Relaxed structures: I4/mmm La2BiO2(101) on P63/mmc Zr(10-11)

4 cells of La2BiO2(101) on 6 of Zr(10-11), with [1-1-1] along [01-1-1]; the film is strained by +0.3% and −5.0% in the plane and +3.0% along its normal. The learned potential PET-MAD placed the film on the substrate, for up to three pairs of terminations. DFT then relaxed up to 6 Å on each side of the interface, with the rest of the substrate held and the rest of the film rigid, and the same atoms of each slab alone.

The interface (12 Bi, 24 La, 24 O and 60 Zr atoms), relaxed in r2SCAN+rVV10:
120
Lattice="-4.8545 5.8546 0 -9.709 -11.7091 0 0 0 35.84" pbc="T T F"
Zr -9.715 -10.428 6.532
Zr -11.333 -4.574 6.532
Zr -8.097 -4.574 6.532
Zr -4.861 -4.574 6.532
Zr -6.479 1.281 6.532
Zr -3.242 1.281 6.532
Zr -12.955 -7.198 6.92
Zr -9.719 -7.198 6.92
Zr -6.483 -7.198 6.92
Zr -8.101 -1.343 6.92
Zr -4.865 -1.343 6.92
Zr -1.628 -1.343 6.92
Zr -11.319 -9.186 8.803
Zr -8.083 -9.186 8.803
Zr -9.701 -3.331 8.803
Zr -6.465 -3.331 8.803
Zr -3.228 -3.331 8.803
Zr -4.847 2.523 8.803
Zr -11.329 -6.021 9.294
Zr -8.092 -6.021 9.294
Zr -9.711 -0.166 9.294
Zr -6.474 -0.166 9.294
Zr -3.238 -0.166 9.294
Zr -4.856 5.689 9.294
Zr -9.709 -7.857 11.325
Zr -11.327 -2.002 11.325
Zr -8.091 -2.002 11.325
Zr -4.854 -2.002 11.325
Zr -6.473 3.852 11.325
Zr -3.236 3.852 11.325
Zr -12.945 -4.706 11.735
Zr -9.709 -4.706 11.735
Zr -6.473 -4.706 11.735
Zr -8.091 1.148 11.735
Zr -4.854 1.148 11.735
Zr -1.618 1.148 11.735
Zr -6.479 -0.631 13.721
Zr -4.897 5.139 13.739
Zr -11.457 -6.509 13.822
Zr -3.341 -0.703 13.802
Zr -9.619 -0.602 13.786
Zr -8.047 -6.547 13.945
Zr -9.753 -9.105 14.127
Zr -8.059 -3.437 14.076
Zr -4.761 -3.378 14.126
Zr -3.319 2.332 14.092
Zr -11.189 -3.364 14.15
Zr -6.414 2.428 14.313
Zr -1.617 0.638 16.028
Zr -13.108 -4.758 16.057
Zr -9.847 -5.423 16.244
Zr -6.387 -4.999 16.216
Zr -9.389 -2.064 16.358
Zr -6.284 -1.873 16.375
Zr -3.946 3.91 16.359
Zr -3.033 -2.154 16.506
Zr -8.071 0.548 16.873
Zr -4.677 0.833 16.908
Zr -7.499 -7.694 17.084
Zr -10.493 -8.443 17.176
Bi -11.921 -5.844 18.43
Bi -8.363 -3.998 18.404
Bi -1.084 -1.068 18.463
Bi -4.818 -2.914 18.662
O -8.122 -0.058 18.926
O -4.509 1.104 18.958
O -7.077 -7.644 19.107
O -10.522 -8.93 19.193
La -5.504 -5.909 19.713
La -6.71 1.591 19.827
La -3.137 2.947 19.796
La -9.227 -7.056 20.048
La -9.787 -10.719 20.906
La -11.059 -3.475 20.898
La -7.319 -2.04 20.933
La -3.709 -0.569 20.899
O -9.612 -1.677 21.213
O -5.985 -0.161 21.242
O -8.438 -8.881 21.327
O -2.369 1.293 21.251
Bi -5.59 3.541 22.343
Bi -11.725 -6.713 22.374
Bi -7.829 -5.21 22.386
Bi -4.267 -3.807 22.36
O -11.17 -2.991 23.236
O -7.528 -1.52 23.243
O -3.892 -0.065 23.235
O -9.98 -10.274 23.258
La -9.809 -1.129 23.637
La -6.167 0.341 23.648
La -8.604 -8.421 23.692
La -2.543 1.806 23.655
La -14.114 -6.113 24.825
La -10.473 -4.649 24.825
La -6.832 -3.185 24.825
La -3.191 -1.722 24.825
O -12.749 -4.252 25.261
O -9.108 -2.788 25.261
O -5.467 -1.325 25.261
O -1.826 0.139 25.261
Bi -11.076 -7.866 26.569
Bi -7.436 -6.402 26.569
Bi -8.649 0.916 26.569
Bi -5.008 2.379 26.569
O -9.473 -11.409 27.214
O -10.687 -4.091 27.214
O -7.046 -2.627 27.214
O -3.405 -1.163 27.214
La -8.106 -9.568 27.49
La -9.32 -2.25 27.49
La -5.679 -0.787 27.49
La -2.038 0.677 27.49
La -10.087 -5.538 28.805
La -6.446 -4.074 28.805
La -2.805 -2.611 28.805
La -4.018 4.707 28.805
O -12.305 -5.282 29.235
O -8.664 -3.818 29.235
O -5.023 -2.355 29.235
O -1.382 -0.891 29.235

The strained slab of I4/mmm La2BiO2(101) alone (12 Bi, 24 La and 24 O atoms), relaxed in r2SCAN+rVV10:
60
Lattice="-4.8545 5.8546 0 -9.709 -11.7091 0 0 0 24" pbc="T T F"
Bi -11.964 -6.303 6.99
Bi -8.322 -4.843 6.993
Bi -4.66 -3.373 6.994
Bi -5.902 3.935 6.998
O -10.388 -9.79 7.145
O -11.588 -2.466 7.138
O -7.954 -1.01 7.143
O -4.306 0.458 7.149
La -8.961 -8.079 7.33
La -6.531 0.7 7.342
La -10.176 -0.745 7.356
La -2.903 2.182 7.368
La -9.771 -11.153 8.941
La -10.982 -3.833 8.939
La -7.343 -2.374 8.94
La -3.702 -0.907 8.949
O -8.435 -9.263 9.279
O -9.646 -1.946 9.285
O -6.009 -0.484 9.284
O -2.366 0.981 9.293
Bi -11.636 -7.092 9.982
Bi -8.006 -5.636 9.979
Bi -4.36 -4.167 9.992
Bi -5.567 3.152 9.994
O -10.014 -10.587 11.268
O -11.229 -3.269 11.267
O -7.59 -1.806 11.268
O -3.95 -0.339 11.272
La -8.654 -8.723 11.551
La -9.869 -1.403 11.557
La -6.231 0.061 11.556
La -2.588 1.526 11.56
La -10.541 -4.953 12.724
La -6.9 -3.49 12.724
La -3.259 -2.026 12.724
La -4.473 5.292 12.724
O -12.816 -4.556 13.16
O -9.175 -3.093 13.16
O -5.535 -1.629 13.16
O -1.894 -0.165 13.16
Bi -11.144 -8.17 14.467
Bi -7.503 -6.707 14.467
Bi -8.717 0.611 14.467
Bi -5.076 2.075 14.467
O -14.395 -5.859 15.113
O -10.755 -4.395 15.113
O -7.114 -2.931 15.113
O -3.473 -1.468 15.113
La -13.028 -4.018 15.388
La -9.387 -2.555 15.388
La -5.746 -1.091 15.388
La -2.106 0.373 15.388
La -10.154 -5.842 16.704
La -6.513 -4.379 16.704
La -2.873 -2.915 16.704
La -4.086 4.403 16.704
O -12.372 -5.586 17.133
O -8.732 -4.123 17.133
O -5.091 -2.659 17.133
O -1.45 -1.195 17.133

The interface (12 Bi, 24 La, 24 O and 60 Zr atoms), relaxed in r2SCAN+rVV10:
120
Lattice="-4.8545 5.8546 0 -9.709 -11.7091 0 0 0 35.84" pbc="T T F"
Zr -9.715 -10.428 6.881
Zr -11.333 -4.574 6.881
Zr -8.097 -4.574 6.881
Zr -4.861 -4.574 6.881
Zr -6.479 1.281 6.881
Zr -3.242 1.281 6.881
Zr -12.955 -7.198 7.269
Zr -9.719 -7.198 7.269
Zr -6.483 -7.198 7.269
Zr -8.101 -1.343 7.269
Zr -4.865 -1.343 7.269
Zr -1.628 -1.343 7.269
Zr -11.319 -9.186 9.152
Zr -8.083 -9.186 9.152
Zr -9.701 -3.331 9.152
Zr -6.465 -3.331 9.152
Zr -3.228 -3.331 9.152
Zr -4.847 2.523 9.152
Zr -11.329 -6.021 9.643
Zr -8.092 -6.021 9.643
Zr -9.711 -0.166 9.643
Zr -6.474 -0.166 9.643
Zr -3.238 -0.166 9.643
Zr -4.856 5.689 9.643
Zr -9.709 -7.857 11.675
Zr -11.327 -2.002 11.675
Zr -8.091 -2.002 11.675
Zr -4.854 -2.002 11.675
Zr -6.473 3.852 11.675
Zr -3.236 3.852 11.675
Zr -12.945 -4.706 12.085
Zr -9.709 -4.706 12.085
Zr -6.473 -4.706 12.085
Zr -8.091 1.148 12.085
Zr -4.854 1.148 12.085
Zr -1.618 1.148 12.085
Zr -6.45 -0.68 14.077
Zr -3.271 -0.706 14.08
Zr -4.866 5.167 14.095
Zr -11.264 -6.496 14.16
Zr -8.013 -6.45 14.16
Zr -9.678 -0.636 14.152
Zr -9.683 -9.174 14.479
Zr -11.309 -3.385 14.549
Zr -6.44 2.449 14.527
Zr -8.12 -3.364 14.64
Zr -4.899 -3.403 14.556
Zr -3.238 2.522 14.564
Zr -13.049 -5.297 16.421
Zr -1.637 0.625 16.365
Zr -7.962 0.585 16.584
Zr -4.799 0.578 16.573
Zr -8.112 -7.986 16.814
Zr -9.799 -5.319 16.824
Zr -6.427 -2.102 16.822
Zr -6.365 -5.078 16.856
Zr -9.885 -1.917 16.887
Zr -4.82 3.705 16.937
Zr -11.347 -8.008 16.988
Zr -3.124 -2.036 17.002
O -12.977 -7.145 18.083
O -6.397 -3.621 18.516
O -9.946 -5.009 18.857
O -2.887 -2.037 19.037
La -12.177 -4.609 19.54
La -8.592 -3.186 19.482
La -1.515 -0.18 19.609
La -5.123 -1.67 19.741
La -9.221 -6.772 20.49
La -5.603 -5.392 20.539
La -6.875 2.053 20.491
La -3.141 3.376 20.54
O -5.402 3.897 20.711
O -11.538 -6.439 20.779
O -7.845 -4.904 20.826
O -4.315 -3.516 20.868
Bi -9.826 -9.949 21.903
Bi -11.07 -2.67 21.926
Bi -7.55 -1.165 21.971
Bi -3.838 0.303 21.976
O -9.447 -6.252 22.779
O -5.815 -4.807 22.818
O -7.017 2.566 22.773
O -3.377 3.976 22.779
La -11.706 -5.896 23.232
La -8.076 -4.421 23.25
La -5.631 4.366 23.244
La -4.45 -2.973 23.272
La -8.76 -7.891 24.514
La -9.974 -0.572 24.514
La -6.333 0.891 24.514
La -2.692 2.355 24.514
O -11.042 -7.5 24.776
O -7.401 -6.036 24.776
O -8.615 1.282 24.776
O -4.974 2.746 24.776
Bi -9.401 -10.996 26.096
Bi -10.614 -3.678 26.096
Bi -6.973 -2.215 26.096
Bi -3.333 -0.751 26.096
O -8.997 -7.331 26.781
O -5.356 -5.867 26.781
O -6.57 1.451 26.781
O -2.929 2.915 26.781
La -11.296 -6.911 27.109
La -7.655 -5.448 27.109
La -4.014 -3.984 27.109
La -5.228 3.334 27.109
La -8.468 -8.524 28.729
La -9.682 -1.205 28.729
La -6.041 0.258 28.729
La -2.4 1.722 28.729
O -10.693 -8.259 28.909
O -7.052 -6.795 28.909
O -8.266 0.523 28.909
O -4.625 1.987 28.909
Bi -13.96 -5.909 29.042
Bi -10.319 -4.445 29.042
Bi -6.679 -2.981 29.042
Bi -3.038 -1.518 29.042

The strained slab of I4/mmm La2BiO2(101) alone (12 Bi, 24 La and 24 O atoms), relaxed in r2SCAN+rVV10:
60
Lattice="-4.8545 5.8546 0 -9.709 -11.7091 0 0 0 24" pbc="T T F"
O -13.507 -6.64 6.978
O -9.867 -5.175 6.978
O -6.228 -3.71 6.979
O -2.586 -2.249 6.978
La -12.089 -4.908 7.415
La -8.45 -3.443 7.414
La -4.808 -1.979 7.416
La -1.165 -0.519 7.412
La -9.191 -6.797 8.678
La -5.551 -5.333 8.677
La -6.764 1.983 8.676
La -3.121 3.447 8.677
O -11.463 -6.422 8.957
O -7.823 -4.959 8.957
O -4.182 -3.495 8.957
O -5.395 3.822 8.955
Bi -9.84 -9.984 9.751
Bi -11.057 -2.665 9.753
Bi -7.418 -1.203 9.753
Bi -3.769 0.264 9.753
O -9.428 -6.208 10.89
O -5.788 -4.743 10.89
O -7.001 2.574 10.89
O -3.36 4.038 10.89
La -11.702 -5.824 11.316
La -8.061 -4.36 11.315
La -4.42 -2.897 11.316
La -5.633 4.421 11.314
La -8.736 -7.884 12.538
La -9.95 -0.566 12.538
La -6.309 0.898 12.538
La -2.668 2.362 12.538
O -11.018 -7.493 12.801
O -7.377 -6.029 12.801
O -8.59 1.289 12.801
O -4.949 2.753 12.801
Bi -9.377 -10.99 14.121
Bi -10.59 -3.672 14.121
Bi -6.949 -2.208 14.121
Bi -3.308 -0.744 14.121
O -8.973 -7.324 14.806
O -5.332 -5.861 14.806
O -6.546 1.458 14.806
O -2.905 2.921 14.806
La -11.272 -6.905 15.133
La -7.631 -5.441 15.133
La -3.99 -3.977 15.133
La -5.204 3.341 15.133
La -8.444 -8.517 16.753
La -9.658 -1.199 16.753
La -6.017 0.265 16.753
La -2.376 1.728 16.753
O -10.669 -8.252 16.933
O -7.028 -6.788 16.933
O -8.242 0.53 16.933
O -4.601 1.994 16.933
Bi -13.936 -5.902 17.066
Bi -10.295 -4.438 17.066
Bi -6.654 -2.975 17.066
Bi -3.014 -1.511 17.066
